Relaxed structures: Sr0.5Pb0.5TiO3/Sr0.5Pb0.5Sn0.5Ti0.5O3 on Sr0.5Pb0.5Sn0.5Ti0.5O3(001)

Each layer is strained to the substrate's lattice, and an alloy is one ordered cell. In a superlattice, the layers' middles were held while the interfaces relaxed.

Bulk Sr0.5Pb0.5TiO3, strained in its (001) plane, started from a⁻a⁻c⁻ tilts (Sr0.5Pb0.5TiO3), relaxed in r2SCAN:
{"group": "P2/c", "cell": {"a": 5.642, "b": 5.642, "c": 7.742, "beta": 90.0}, "sites": [["O", "2e", 0, 0.0268, 0.75], ["O", "2f", 0.5, 0.4756, 0.75], ["O", "4g", 0.2469, 0.2531, 0.0136], ["O", "4g", 0.2475, 0.2525, 0.4864], ["Pb", "2f", 0.5, 0.0063, 0.25], ["Sr", "2e", 0, 0.4978, 0.75], ["Ti", "2a", 0, 0, 0], ["Ti", "2b", 0.5, 0.5, 0]]}

Bulk Sr0.5Pb0.5Sn0.5Ti0.5O3, strained in its (001) plane, started from a⁻a⁻c⁻ tilts (Sr0.5Pb0.5Sn0.5Ti0.5O3), relaxed in r2SCAN:
{"group": "P-1", "cell": {"a": 5.642, "b": 5.642, "c": 8.001, "alpha": 90.06, "beta": 90.35, "gamma": 90.0}, "sites": [["O", "2i", 0.027, 0.9717, 0.7447], ["O", "2i", 0.2144, 0.2744, 0.5027], ["O", "2i", 0.2244, 0.7127, 0.0224], ["O", "2i", 0.2665, 0.7787, 0.4752], ["O", "2i", 0.2832, 0.2283, 0.9964], ["O", "2i", 0.4766, 0.5302, 0.7556], ["Pb", "2i", 0.4924, 0.9948, 0.7518], ["Sn", "1a", 0, 0, 0], ["Sn", "1h", 0.5, 0.5, 0.5], ["Sr", "2i", 0.0017, 0.5013, 0.7479], ["Ti", "1b", 0, 0, 0.5], ["Ti", "1e", 0.5, 0.5, 0]]}

A superlattice of the two layers (72 O, 12 Pb, 6 Sn, 12 Sr and 18 Ti atoms), relaxed in r2SCAN:
120
Lattice="5.642 0 0 0 5.642 0 -0.0363 -0.0089 47.0857" pbc="T T T"
Ti 2.838 2.813 0.02
Sn 0.001 5.599 0.04
O 4.159 1.401 0.206
O 4.166 4.212 0.208
Pb 0.01 2.675 2.017
O 2.542 2.797 1.973
Sr 2.824 5.602 2.004
O 0.261 0.104 2.065
O 4.155 1.294 3.822
O 4.319 4.22 3.784
Sn 2.818 2.83 3.998
Ti 5.624 5.613 4.011
O 1.284 1.486 4.227
O 1.484 4.395 4.165
O 5.361 -0.001 5.941
Sr 2.802 0.048 5.986
Pb 0.032 2.796 5.987
O 3.07 2.84 6.033
O 1.359 1.511 7.737
O 1.538 4.305 7.801
Ti 2.808 2.818 7.972
Sn 5.629 5.639 7.972
O 4.078 1.331 8.143
O 4.257 4.125 8.207
O 2.536 2.795 9.919
O 0.256 0.053 10.012
Pb 5.595 2.771 9.965
Sr 2.816 5.585 9.963
O 4.32 4.181 11.721
O 4.134 1.264 11.788
Sn 2.801 2.816 11.958
Ti 5.622 5.637 11.958
O 1.468 4.368 12.128
O 1.282 1.451 12.195
O 5.346 5.579 13.904
Sr 2.786 0.047 13.953
O 3.067 2.837 13.997
Pb 0.008 2.862 13.951
O 1.332 1.521 15.722
O 1.526 4.313 15.773
Ti 2.806 2.833 15.942
Sn 5.613 5.629 15.939
O 4.066 1.337 16.111
O 4.228 4.136 16.165
Pb 5.611 2.661 17.946
O 2.53 2.793 17.887
Sr 2.801 5.617 17.939
O 0.225 0.118 17.976
O 4.229 1.393 19.769
O 4.194 4.325 19.75
Sn 2.79 2.819 19.919
Ti 5.619 5.574 19.927
O 1.377 4.317 20.048
O 1.354 1.388 20.141
O 5.412 0.083 21.907
Pb -0.01 2.557 21.937
O 2.965 2.889 21.948
Sr 2.793 5.577 21.931
O 1.384 1.46 23.734
O 1.392 4.318 23.764
Ti 5.595 5.455 23.845
Ti 2.796 2.712 23.865
O 4.153 1.435 23.971
O 4.175 4.3 23.972
O 0.111 0.114 25.794
Pb -0.02 2.55 25.804
O 2.632 2.866 25.794
Sr 2.764 5.528 25.802
O 4.142 1.426 27.621
O 4.182 4.287 27.649
Ti 2.792 2.701 27.729
Ti 5.604 5.465 27.729
O 1.374 1.466 27.834
O 1.397 4.316 27.829
O 5.455 0.081 29.663
Pb -0.003 2.65 29.684
O 2.912 2.835 29.67
Sr 2.801 5.571 29.677
O 1.388 1.388 31.489
O 1.392 4.24 31.502
Ti 2.785 2.812 31.601
Ti 5.606 5.633 31.601
O 4.178 1.384 31.7
O 4.181 4.236 31.713
O 0.115 0 33.537
O 2.648 2.803 33.537
Pb 5.569 2.813 33.537
Sr 2.771 5.634 33.537
O 4.178 1.384 35.373
O 4.181 4.236 35.361
Ti 2.785 2.812 35.472
Ti 5.606 5.633 35.472
O 1.388 1.388 35.584
O 1.392 4.24 35.571
Pb 0.001 2.811 37.408
O 2.922 2.821 37.408
Sr 2.798 5.632 37.408
O 5.454 5.625 37.408
O 1.354 1.472 39.233
O 1.401 4.32 39.231
Ti 5.606 5.486 39.33
O 4.124 1.393 39.449
Ti 2.803 2.701 39.351
O 4.198 4.261 39.433
O 0.121 0.098 41.274
Pb 0.023 2.561 41.262
O 2.609 2.87 41.27
Sr 2.772 5.517 41.264
O 4.129 1.409 43.055
O 4.174 4.271 43.093
Ti 2.83 2.699 43.215
Ti 5.599 5.457 43.196
O 1.366 1.471 43.325
O 1.388 4.316 43.322
O 5.372 0.107 45.1
Pb 0.072 2.627 45.116
O 2.945 2.822 45.148
Sr 2.798 5.568 45.129
O 1.389 1.431 46.913
O 1.446 4.225 46.953
